Relaxed structures from a DFT study of Ga on Ir's site at the 1/2⟨110⟩ edge dislocation in Ir (Fm-3m)

They can include metastable forms and reference structures, such as a clean host or a free molecule. Learned potentials proposed many of the starting structures, and made any amorphous part.

The defect in the dipole's cell (GaIr743), relaxed in PBEsol with the first 502 atoms held:
744
Lattice="42.242 0 0 0.0701 26.5451 2.3458 0 0 9.383" pbc="T T T"
Ir 19.674 1.133 0.743
Ir 2.668 1.22 0.73
Ir 16.853 1.278 0.72
Ir 5.489 1.352 0.706
Ir 8.315 1.439 0.677
Ir 11.181 1.449 0.669
Ir 14.026 1.4 0.69
Ir 28.224 7.383 0.734
Ir 30.926 7.353 0.733
Ir 33.63 7.372 0.733
Ir 36.332 7.435 0.734
Ir 25.526 7.457 0.736
Ir 39.026 7.532 0.736
Ir 22.84 7.565 0.741
Ir 41.702 7.654 0.747
Ir 36.507 0.834 0.788
Ir 39.303 0.955 0.769
Ir 42.103 1.085 0.75
Ir 20.177 7.7 0.76
Ir 2.107 7.796 0.775
Ir 17.555 7.863 0.803
Ir 4.707 7.96 0.83
Ir 7.276 8.044 0.896
Ir 9.841 8.022 0.949
Ir 12.414 8.031 0.931
Ir 14.977 8.009 0.867
Ir 6.8 3.602 1.431
Ir 9.733 3.622 1.377
Ir 12.665 3.618 1.392
Ir 26.747 3.003 1.547
Ir 23.969 3.109 1.533
Ir 37.836 3.08 1.538
Ir 21.181 3.238 1.515
Ir 40.616 3.198 1.523
Ir 1.162 3.329 1.503
Ir 18.383 3.382 1.49
Ir 3.962 3.468 1.474
Ir 15.565 3.534 1.456
Ir 34.949 9.616 1.505
Ir 37.622 9.698 1.511
Ir 40.283 9.813 1.522
Ir 0.686 9.95 1.541
Ir 21.604 9.854 1.529
Ir 40.096 16.521 1.542
Ir 29.52 2.937 1.554
Ir 32.292 2.931 1.555
Ir 35.063 2.984 1.55
Ir 18.97 10.005 1.554
Ir 3.313 10.1 1.57
Ir 5.931 10.223 1.606
Ir 13.737 10.248 1.623
Ir 16.351 10.158 1.589
Ir 8.541 10.271 1.633
Ir 11.137 10.272 1.638
Ir 0.492 16.664 1.564
Ir 3.149 16.787 1.577
Ir 16.514 16.827 1.579
Ir 5.818 16.881 1.584
Ir 8.494 16.936 1.588
Ir 11.169 16.945 1.59
Ir 13.844 16.908 1.586
Ir 8.284 5.759 2.011
Ir 11.192 5.761 1.983
Ir 14.15 5.728 2.069
Ir 17.116 5.632 2.23
Ir 5.264 5.703 2.182
Ir 30.916 5.138 2.314
Ir 25.435 5.249 2.306
Ir 28.178 5.171 2.312
Ir 33.652 5.159 2.313
Ir 36.393 5.227 2.308
Ir 39.138 5.327 2.3
Ir 22.684 5.359 2.296
Ir 41.892 5.447 2.288
Ir 19.923 5.49 2.277
Ir 2.424 5.579 2.26
Ir 38.904 11.98 2.296
Ir 41.544 12.115 2.315
Ir 1.937 12.261 2.339
Ir 41.312 18.822 2.337
Ir 40.864 25.39 2.347
Ir 1.424 25.523 2.329
Ir 4.221 25.648 2.309
Ir 18.241 25.573 2.321
Ir 7.017 25.749 2.291
Ir 15.44 25.696 2.301
Ir 9.823 25.798 2.282
Ir 12.638 25.779 2.285
Ir 17.726 12.317 2.352
Ir 4.569 12.395 2.368
Ir 15.094 12.433 2.383
Ir 7.204 12.476 2.398
Ir 9.835 12.503 2.415
Ir 12.462 12.49 2.409
Ir 1.739 18.95 2.353
Ir 4.428 19.056 2.357
Ir 7.128 19.131 2.358
Ir 15.235 19.091 2.356
Ir 9.832 19.166 2.358
Ir 12.534 19.152 2.358
Ir 38.052 25.254 2.368
Ir 6.901 1.404 3.036
Ir 12.611 1.437 3.022
Ir 9.741 1.451 3.015
Ir 35.109 0.785 3.143
Ir 37.904 0.892 3.124
Ir 40.702 1.019 3.105
Ir 21.08 1.062 3.099
Ir 1.263 1.153 3.086
Ir 18.266 1.205 3.077
Ir 4.078 1.289 3.065
Ir 15.44 1.345 3.052
Ir 26.874 7.415 3.08
Ir 29.575 7.362 3.079
Ir 32.278 7.357 3.079
Ir 34.981 7.399 3.079
Ir 24.181 7.507 3.083
Ir 37.68 7.48 3.08
Ir 21.505 7.63 3.094
Ir 40.367 7.59 3.086
Ir 0.788 7.722 3.104
Ir 18.86 7.777 3.123
Ir 3.413 7.877 3.145
Ir 40.161 14.284 3.102
Ir 0.554 14.429 3.126
Ir 3.196 14.561 3.144
Ir 16.465 14.604 3.149
Ir 0.226 21.094 3.146
Ir 2.979 21.211 3.135
Ir 5.723 21.307 3.128
Ir 13.938 21.339 3.125
Ir 16.682 21.254 3.132
Ir 8.463 21.368 3.123
Ir 11.2 21.38 3.123
Ir 16.264 7.949 3.179
Ir 5.994 8.019 3.209
Ir 13.695 8.034 3.247
Ir 5.849 14.661 3.157
Ir 8.505 14.715 3.168
Ir 11.159 14.723 3.171
Ir 13.813 14.687 3.163
Ir 39.701 20.963 3.17
Ir 8.557 8.041 3.273
Ir 11.129 8.018 3.297
Ir 8.262 3.624 3.741
Ir 11.193 3.619 3.722
Ir 19.783 3.308 3.849
Ir 2.56 3.398 3.836
Ir 5.374 3.54 3.803
Ir 16.979 3.456 3.82
Ir 14.134 3.597 3.773
Ir 30.906 2.926 3.9
Ir 28.134 2.964 3.897
Ir 33.677 2.951 3.899
Ir 36.449 3.028 3.89
Ir 25.36 3.052 3.886
Ir 39.225 3.137 3.877
Ir 22.576 3.172 3.871
Ir 42.009 3.262 3.859
Ir 36.286 9.652 3.853
Ir 38.954 9.752 3.861
Ir 20.285 9.927 3.886
Ir 41.608 9.879 3.876
Ir 2.001 10.024 3.9
Ir 17.659 10.085 3.916
Ir 4.623 10.17 3.934
Ir 41.413 16.594 3.9
Ir 1.818 16.728 3.917
Ir 4.482 16.838 3.927
Ir 7.156 16.914 3.933
Ir 9.832 16.946 3.935
Ir 12.507 16.933 3.934
Ir 15.18 16.873 3.929
Ir 40.962 23.214 3.93
Ir 1.507 23.342 3.911
Ir 18.154 23.39 3.906
Ir 4.286 23.459 3.897
Ir 7.058 23.548 3.886
Ir 15.374 23.501 3.892
Ir 9.83 23.593 3.882
Ir 12.601 23.575 3.884
Ir 15.043 10.213 3.953
Ir 7.238 10.257 3.968
Ir 9.84 10.274 3.984
Ir 12.435 10.265 3.979
Ir 9.744 5.763 4.33
Ir 6.777 5.737 4.43
Ir 12.648 5.752 4.35
Ir 15.676 5.691 4.517
Ir 24.061 5.301 4.647
Ir 37.765 5.274 4.65
Ir 21.305 5.423 4.634
Ir 40.514 5.385 4.641
Ir 1.031 5.513 4.623
Ir 3.833 5.646 4.58
Ir 18.526 5.561 4.604
Ir 37.58 11.921 4.634
Ir 5.619 25.703 4.646
Ir 14.04 25.745 4.637
Ir 8.418 25.781 4.63
Ir 11.232 25.798 4.628
Ir 29.547 5.148 4.66
Ir 32.284 5.142 4.66
Ir 26.807 5.205 4.655
Ir 35.022 5.188 4.657
Ir 40.225 12.045 4.651
Ir 0.62 12.187 4.672
Ir 19.04 12.241 4.683
Ir 3.253 12.332 4.699
Ir 5.886 12.443 4.729
Ir 16.41 12.382 4.713
Ir 13.778 12.468 4.744
Ir 39.99 18.75 4.668
Ir 0.401 18.888 4.692
Ir 3.081 19.006 4.701
Ir 16.582 19.046 4.701
Ir 5.777 19.098 4.703
Ir 13.885 19.127 4.703
Ir 8.48 19.154 4.704
Ir 11.183 19.165 4.704
Ir 39.46 25.323 4.703
Ir 19.644 25.504 4.677
Ir 42.266 25.457 4.684
Ir 2.823 25.587 4.665
Ir 16.84 25.638 4.656
Ir 8.52 12.495 4.755
Ir 11.148 12.501 4.761
Ir 19.675 1.132 5.434
Ir 42.103 1.085 5.442
Ir 2.668 1.22 5.422
Ir 16.853 1.279 5.411
Ir 5.489 1.353 5.398
Ir 8.315 1.439 5.369
Ir 11.181 1.449 5.36
Ir 14.027 1.4 5.381
Ir 28.224 7.383 5.425
Ir 30.926 7.353 5.424
Ir 33.63 7.372 5.425
Ir 36.332 7.435 5.425
Ir 25.526 7.457 5.427
Ir 39.026 7.532 5.428
Ir 22.84 7.565 5.433
Ir 41.702 7.653 5.439
Ir 38.845 14.211 5.434
Ir 36.507 0.834 5.479
Ir 39.303 0.955 5.46
Ir 20.177 7.7 5.451
Ir 2.107 7.796 5.467
Ir 17.555 7.863 5.494
Ir 4.706 7.96 5.521
Ir 41.478 14.357 5.46
Ir 1.874 14.498 5.481
Ir 17.789 14.546 5.487
Ir 4.521 14.617 5.497
Ir 7.177 14.694 5.509
Ir 9.832 14.725 5.517
Ir 12.485 14.711 5.514
Ir 15.139 14.652 5.502
Ir 41.089 21.03 5.501
Ir 1.604 21.155 5.486
Ir 4.352 21.263 5.477
Ir 7.094 21.343 5.471
Ir 15.309 21.3 5.474
Ir 9.832 21.38 5.468
Ir 12.568 21.366 5.469
Ir 7.276 8.044 5.588
Ir 9.841 8.022 5.641
Ir 12.414 8.031 5.622
Ir 14.977 8.009 5.559
Ir 15.564 3.534 6.148
Ir 6.8 3.602 6.122
Ir 9.733 3.622 6.068
Ir 12.665 3.618 6.084
Ir 29.52 2.937 6.245
Ir 32.292 2.931 6.246
Ir 26.747 3.003 6.238
Ir 35.063 2.984 6.241
Ir 23.969 3.109 6.225
Ir 37.836 3.08 6.229
Ir 21.181 3.238 6.207
Ir 40.616 3.198 6.214
Ir 1.162 3.329 6.194
Ir 18.384 3.381 6.181
Ir 3.962 3.468 6.166
Ir 34.949 9.616 6.197
Ir 37.622 9.698 6.203
Ir 40.283 9.813 6.213
Ir 0.686 9.95 6.232
Ir 21.604 9.854 6.221
Ir 18.97 10.005 6.245
Ir 40.096 16.521 6.234
Ir 2.897 23.403 6.249
Ir 16.763 23.449 6.244
Ir 5.673 23.508 6.236
Ir 13.988 23.544 6.232
Ir 8.444 23.577 6.229
Ir 11.215 23.592 6.228
Ir 3.313 10.1 6.262
Ir 5.931 10.223 6.298
Ir 13.737 10.248 6.314
Ir 16.351 10.158 6.28
Ir 8.541 10.271 6.324
Ir 11.137 10.272 6.33
Ir 0.492 16.664 6.256
Ir 3.149 16.787 6.269
Ir 16.514 16.827 6.271
Ir 5.818 16.881 6.276
Ir 8.494 16.936 6.28
Ir 11.169 16.945 6.281
Ir 13.844 16.908 6.277
Ir 39.565 23.145 6.288
Ir 0.115 23.28 6.266
Ir 8.284 5.759 6.702
Ir 11.192 5.761 6.675
Ir 14.15 5.728 6.76
Ir 17.116 5.632 6.922
Ir 5.264 5.703 6.873
Ir 30.916 5.138 7.006
Ir 25.435 5.249 6.998
Ir 28.178 5.17 7.004
Ir 33.652 5.159 7.005
Ir 36.393 5.227 7
Ir 39.138 5.327 6.992
Ir 22.684 5.359 6.987
Ir 41.892 5.447 6.98
Ir 19.923 5.49 6.968
Ir 2.424 5.579 6.952
Ir 38.904 11.98 6.988
Ir 41.544 12.115 7.006
Ir 1.936 12.261 7.031
Ir 17.726 12.317 7.043
Ir 41.312 18.822 7.029
Ir 1.739 18.95 7.044
Ir 4.428 19.056 7.048
Ir 7.128 19.131 7.049
Ir 15.235 19.091 7.048
Ir 9.832 19.166 7.05
Ir 12.534 19.152 7.049
Ir 40.864 25.39 7.039
Ir 1.424 25.523 7.02
Ir 4.221 25.648 7.001
Ir 18.241 25.573 7.013
Ir 7.017 25.749 6.983
Ir 15.441 25.696 6.992
Ir 9.823 25.798 6.973
Ir 12.638 25.779 6.977
Ir 4.569 12.395 7.059
Ir 15.094 12.433 7.075
Ir 7.204 12.476 7.089
Ir 9.835 12.503 7.106
Ir 12.462 12.49 7.101
Ir 38.052 25.254 7.06
Ir 15.44 1.345 7.743
Ir 6.901 1.405 7.728
Ir 12.611 1.437 7.714
Ir 9.741 1.451 7.706
Ir 35.109 0.785 7.834
Ir 37.904 0.892 7.816
Ir 40.702 1.019 7.797
Ir 21.08 1.062 7.791
Ir 1.264 1.153 7.778
Ir 18.266 1.205 7.769
Ir 4.078 1.289 7.756
Ir 26.874 7.415 7.772
Ir 29.575 7.362 7.77
Ir 32.278 7.357 7.77
Ir 34.981 7.399 7.771
Ir 24.181 7.507 7.775
Ir 37.68 7.48 7.772
Ir 21.505 7.63 7.786
Ir 40.367 7.59 7.777
Ir 0.788 7.722 7.796
Ir 18.86 7.777 7.815
Ir 3.413 7.877 7.837
Ir 40.161 14.284 7.794
Ir 0.554 14.429 7.817
Ir 3.196 14.561 7.835
Ir 16.465 14.604 7.841
Ir 5.849 14.661 7.849
Ir 0.226 21.094 7.838
Ir 2.979 21.211 7.827
Ir 5.723 21.307 7.819
Ir 13.938 21.339 7.817
Ir 16.682 21.254 7.824
Ir 8.463 21.368 7.815
Ir 11.2 21.38 7.814
Ir 16.264 7.949 7.87
Ir 5.994 8.019 7.9
Ir 13.695 8.034 7.938
Ir 8.505 14.715 7.86
Ir 11.159 14.723 7.863
Ir 13.813 14.687 7.855
Ir 39.701 20.963 7.862
Ir 8.558 8.041 7.964
Ir 11.129 8.018 7.988
Ir 8.262 3.625 8.433
Ir 11.194 3.619 8.413
Ir 19.783 3.308 8.541
Ir 2.56 3.398 8.527
Ir 5.374 3.54 8.494
Ir 16.979 3.456 8.511
Ir 14.134 3.597 8.465
Ir 36.286 9.652 8.545
Ir 30.906 2.926 8.592
Ir 28.134 2.964 8.589
Ir 33.677 2.951 8.591
Ir 36.449 3.028 8.582
Ir 25.359 3.052 8.578
Ir 39.225 3.137 8.568
Ir 22.576 3.172 8.562
Ir 42.009 3.262 8.551
Ir 38.954 9.752 8.553
Ir 20.285 9.927 8.577
Ir 41.608 9.879 8.567
Ir 2.001 10.024 8.591
Ir 17.659 10.085 8.608
Ir 4.623 10.17 8.625
Ir 15.043 10.213 8.644
Ir 41.413 16.594 8.592
Ir 1.818 16.728 8.609
Ir 4.482 16.838 8.619
Ir 7.156 16.914 8.624
Ir 9.832 16.946 8.627
Ir 12.507 16.933 8.625
Ir 15.18 16.873 8.62
Ir 40.962 23.214 8.622
Ir 1.507 23.342 8.603
Ir 18.154 23.39 8.598
Ir 4.286 23.459 8.588
Ir 7.058 23.548 8.577
Ir 15.374 23.501 8.583
Ir 9.83 23.593 8.574
Ir 12.601 23.575 8.575
Ir 7.238 10.257 8.659
Ir 9.84 10.274 8.675
Ir 12.435 10.265 8.671
Ir 9.744 5.764 9.022
Ir 12.648 5.752 9.041
Ir 6.776 5.737 9.122
Ir 15.676 5.691 9.209
Ir 26.807 5.205 9.347
Ir 35.022 5.188 9.348
Ir 24.061 5.301 9.339
Ir 37.765 5.274 9.342
Ir 21.305 5.423 9.326
Ir 40.515 5.385 9.332
Ir 1.031 5.513 9.315
Ir 3.833 5.646 9.271
Ir 18.526 5.561 9.295
Ir 37.58 11.921 9.326
Ir 40.225 12.045 9.342
Ir 16.84 25.638 9.348
Ir 5.619 25.703 9.337
Ir 14.04 25.745 9.329
Ir 8.418 25.781 9.322
Ir 11.232 25.798 9.319
Ir 29.547 5.148 9.351
Ir 32.284 5.142 9.352
Ir 0.62 12.187 9.363
Ir 19.04 12.241 9.374
Ir 3.253 12.332 9.39
Ir 5.886 12.443 9.421
Ir 16.41 12.382 9.404
Ir 8.52 12.495 9.446
Ir 13.777 12.468 9.436
Ir 39.99 18.75 9.36
Ir 0.401 18.888 9.384
Ir 3.081 19.006 9.393
Ir 16.582 19.046 9.392
Ir 5.777 19.098 9.395
Ir 13.885 19.127 9.395
Ir 8.48 19.154 9.395
Ir 11.183 19.165 9.395
Ir 39.46 25.323 9.395
Ir 19.644 25.504 9.369
Ir 42.266 25.457 9.375
Ir 2.823 25.587 9.356
Ir 11.148 12.501 9.452
Ir 38.845 14.211 10.126
Ir 41.478 14.357 10.152
Ir 1.874 14.498 10.172
Ir 17.789 14.546 10.179
Ir 4.521 14.617 10.188
Ir 7.177 14.694 10.201
Ir 9.832 14.725 10.209
Ir 12.485 14.711 10.206
Ir 15.139 14.652 10.194
Ir 41.089 21.03 10.192
Ir 1.604 21.155 10.178
Ir 4.352 21.263 10.168
Ir 7.094 21.343 10.162
Ir 15.309 21.3 10.166
Ir 9.832 21.38 10.16
Ir 12.568 21.366 10.161
Ir 2.897 23.403 10.941
Ir 16.763 23.449 10.936
Ir 5.673 23.508 10.928
Ir 13.988 23.544 10.924
Ir 8.444 23.577 10.92
Ir 11.215 23.592 10.92
Ir 39.565 23.145 10.979
Ir 0.115 23.28 10.957
Ir 30.894 0.716 0.806
Ir 28.087 0.758 0.801
Ir 33.712 0.752 0.805
Ir 25.289 0.858 0.781
Ir 22.484 0.992 0.763
Ir 26.924 9.63 1.508
Ir 29.598 9.58 1.503
Ir 32.273 9.575 1.501
Ir 24.256 9.726 1.515
Ir 29.645 16.244 1.461
Ir 27.054 16.263 1.489
Ir 32.242 16.251 1.452
Ir 34.852 16.272 1.472
Ir 24.446 16.419 1.525
Ir 37.469 16.375 1.509
Ir 21.817 16.568 1.551
Ir 19.175 16.712 1.57
Ga 28.4 18.547 2.127
Ir 30.923 18.505 2.131
Ir 33.511 18.475 2.163
Ir 36.077 18.518 2.236
Ir 28.288 11.823 2.273
Ir 30.942 11.791 2.266
Ir 33.597 11.812 2.272
Ir 25.634 11.893 2.289
Ir 36.252 11.874 2.282
Ir 22.988 12.016 2.304
Ir 20.355 12.164 2.324
Ir 25.891 18.552 2.28
Ir 23.256 18.719 2.317
Ir 38.674 18.673 2.3
Ir 20.618 18.868 2.344
Ir 21.048 25.435 2.341
Ir 17.932 18.993 2.354
Ir 26.696 25.147 2.384
Ir 29.516 25.066 2.408
Ir 32.409 25.083 2.422
Ir 35.232 25.134 2.392
Ir 23.862 25.292 2.362
Ir 29.633 14.021 3.03
Ir 32.258 14.022 3.024
Ir 34.891 14.056 3.044
Ir 26.686 0.803 3.137
Ir 23.888 0.922 3.118
Ir 27.004 14.068 3.054
Ir 37.528 14.146 3.074
Ir 24.371 14.178 3.083
Ir 21.743 14.331 3.112
Ir 19.109 14.479 3.133
Ir 19.434 21.138 3.143
Ir 29.49 0.73 3.15
Ir 32.3 0.722 3.151
Ir 36.877 20.833 3.229
Ir 25.001 20.864 3.217
Ir 22.197 21.006 3.164
Ir 27.982 20.73 3.368
Ir 30.971 20.765 3.447
Ir 33.897 20.767 3.388
Ir 30.936 9.572 3.847
Ir 33.611 9.59 3.849
Ir 25.747 16.335 3.845
Ir 28.35 16.255 3.825
Ir 30.937 16.256 3.796
Ir 33.544 16.256 3.804
Ir 36.159 16.313 3.836
Ir 28.261 9.6 3.85
Ir 25.589 9.674 3.857
Ir 22.928 9.786 3.867
Ir 38.78 16.447 3.871
Ir 23.128 16.491 3.881
Ir 20.497 16.642 3.907
Ir 17.846 16.773 3.921
Ir 20.943 23.259 3.925
Ir 26.578 22.949 3.984
Ir 29.462 22.882 4.03
Ir 35.341 22.941 3.99
Ir 23.741 23.113 3.951
Ir 38.165 23.075 3.956
Ir 32.449 22.898 4.055
Ir 29.642 18.518 4.458
Ir 32.228 18.491 4.485
Ir 34.803 18.48 4.549
Ir 26.96 11.847 4.625
Ir 29.616 11.799 4.613
Ir 32.269 11.797 4.612
Ir 34.925 11.837 4.622
Ir 24.31 11.951 4.64
Ir 27.083 18.451 4.626
Ir 24.537 18.628 4.637
Ir 37.378 18.586 4.616
Ir 21.671 12.089 4.659
Ir 21.922 18.796 4.684
Ir 19.265 18.933 4.696
Ir 25.283 25.21 4.714
Ir 36.644 25.189 4.725
Ir 22.455 25.364 4.697
Ir 28.109 25.097 4.751
Ir 30.955 25.057 4.758
Ir 33.824 25.096 4.756
Ir 28.318 14.026 5.392
Ir 30.946 14.018 5.369
Ir 33.575 14.031 5.377
Ir 25.686 14.113 5.415
Ir 36.21 14.092 5.404
Ir 23.056 14.252 5.445
Ir 30.897 0.72 5.499
Ir 33.709 0.75 5.494
Ir 28.087 0.758 5.491
Ir 25.288 0.859 5.474
Ir 22.485 0.991 5.453
Ir 20.426 14.406 5.469
Ir 23.593 20.933 5.528
Ir 38.298 20.896 5.535
Ir 20.81 21.076 5.497
Ir 18.056 21.2 5.483
Ir 26.477 20.802 5.634
Ir 35.391 20.794 5.658
Ir 29.495 20.763 5.773
Ir 32.426 20.758 5.778
Ir 32.247 16.247 6.144
Ir 26.924 9.63 6.2
Ir 29.598 9.58 6.195
Ir 32.273 9.576 6.193
Ir 24.257 9.727 6.207
Ir 27.05 16.279 6.185
Ir 29.655 16.251 6.152
Ir 34.853 16.273 6.164
Ir 24.434 16.405 6.214
Ir 37.471 16.373 6.2
Ir 21.814 16.567 6.244
Ir 19.173 16.711 6.261
Ir 25.148 23.034 6.309
Ir 36.758 23.004 6.317
Ir 22.341 23.188 6.282
Ir 19.546 23.327 6.261
Ir 28.007 22.899 6.366
Ir 30.963 22.895 6.39
Ir 33.898 22.905 6.374
Ir 30.955 18.509 6.805
Ir 28.387 18.479 6.874
Ir 33.526 18.475 6.854
Ir 36.09 18.518 6.928
Ir 28.289 11.825 6.962
Ir 30.944 11.792 6.957
Ir 33.596 11.811 6.962
Ir 25.635 11.894 6.979
Ir 36.252 11.873 6.973
Ir 22.989 12.016 6.995
Ir 20.356 12.165 7.016
Ir 25.824 18.546 6.952
Ir 23.236 18.716 7.011
Ir 38.678 18.672 6.991
Ir 20.599 18.867 7.034
Ir 17.927 18.993 7.046
Ir 21.047 25.435 7.032
Ir 26.692 25.149 7.075
Ir 29.528 25.069 7.106
Ir 32.395 25.072 7.106
Ir 35.233 25.135 7.086
Ir 23.867 25.289 7.053
Ir 29.635 14.022 7.722
Ir 32.26 14.021 7.715
Ir 34.893 14.054 7.735
Ir 29.488 0.73 7.842
Ir 32.307 0.729 7.845
Ir 26.688 0.803 7.829
Ir 23.888 0.923 7.809
Ir 27.001 14.067 7.75
Ir 37.528 14.145 7.765
Ir 24.369 14.178 7.775
Ir 21.742 14.332 7.804
Ir 19.109 14.48 7.825
Ir 19.435 21.14 7.837
Ir 36.882 20.834 7.92
Ir 24.991 20.863 7.901
Ir 22.194 21.008 7.857
Ir 28.069 20.768 8.121
Ir 30.965 20.764 8.121
Ir 33.875 20.768 8.094
Ir 28.261 9.602 8.541
Ir 30.937 9.572 8.539
Ir 33.61 9.593 8.541
Ir 25.588 9.673 8.548
Ir 30.952 16.246 8.497
Ir 25.743 16.337 8.546
Ir 28.357 16.263 8.511
Ir 33.548 16.254 8.499
Ir 36.162 16.313 8.527
Ir 22.929 9.789 8.559
Ir 38.781 16.446 8.563
Ir 23.131 16.493 8.579
Ir 20.498 16.642 8.6
Ir 17.846 16.773 8.613
Ir 23.742 23.115 8.641
Ir 38.166 23.076 8.647
Ir 20.943 23.26 8.617
Ir 26.578 22.945 8.673
Ir 29.512 22.908 8.745
Ir 32.423 22.904 8.738
Ir 35.343 22.938 8.684
Ir 29.676 18.521 9.143
Ir 27.127 18.482 9.249
Ir 32.237 18.491 9.169
Ir 34.807 18.481 9.238
Ir 26.962 11.844 9.318
Ir 29.615 11.797 9.304
Ir 32.266 11.805 9.306
Ir 34.924 11.837 9.313
Ir 24.313 11.959 9.334
Ir 24.561 18.636 9.334
Ir 37.38 18.588 9.308
Ir 21.672 12.09 9.351
Ir 21.928 18.796 9.368
Ir 19.269 18.933 9.388
Ir 28.104 25.096 9.436
Ir 33.82 25.095 9.442
Ir 25.282 25.213 9.409
Ir 36.644 25.189 9.416
Ir 22.454 25.364 9.388
Ir 30.966 25.076 9.46
Ir 28.32 14.041 10.077
Ir 30.949 14.012 10.061
Ir 33.576 14.032 10.07
Ir 25.685 14.108 10.104
Ir 36.21 14.093 10.096
Ir 23.057 14.257 10.137
Ir 20.427 14.408 10.16
Ir 23.593 20.936 10.225
Ir 38.299 20.897 10.228
Ir 20.813 21.075 10.189
Ir 18.055 21.2 10.175
Ir 26.417 20.797 10.29
Ir 35.399 20.795 10.345
Ir 29.595 20.789 10.473
Ir 32.403 20.757 10.475
Ir 28.001 22.875 11.049
Ir 25.154 23.04 11.006
Ir 36.76 23.005 11.009
Ir 22.343 23.189 10.975
Ir 19.547 23.326 10.952
Ir 31.005 22.924 11.109
Ir 33.888 22.903 11.058
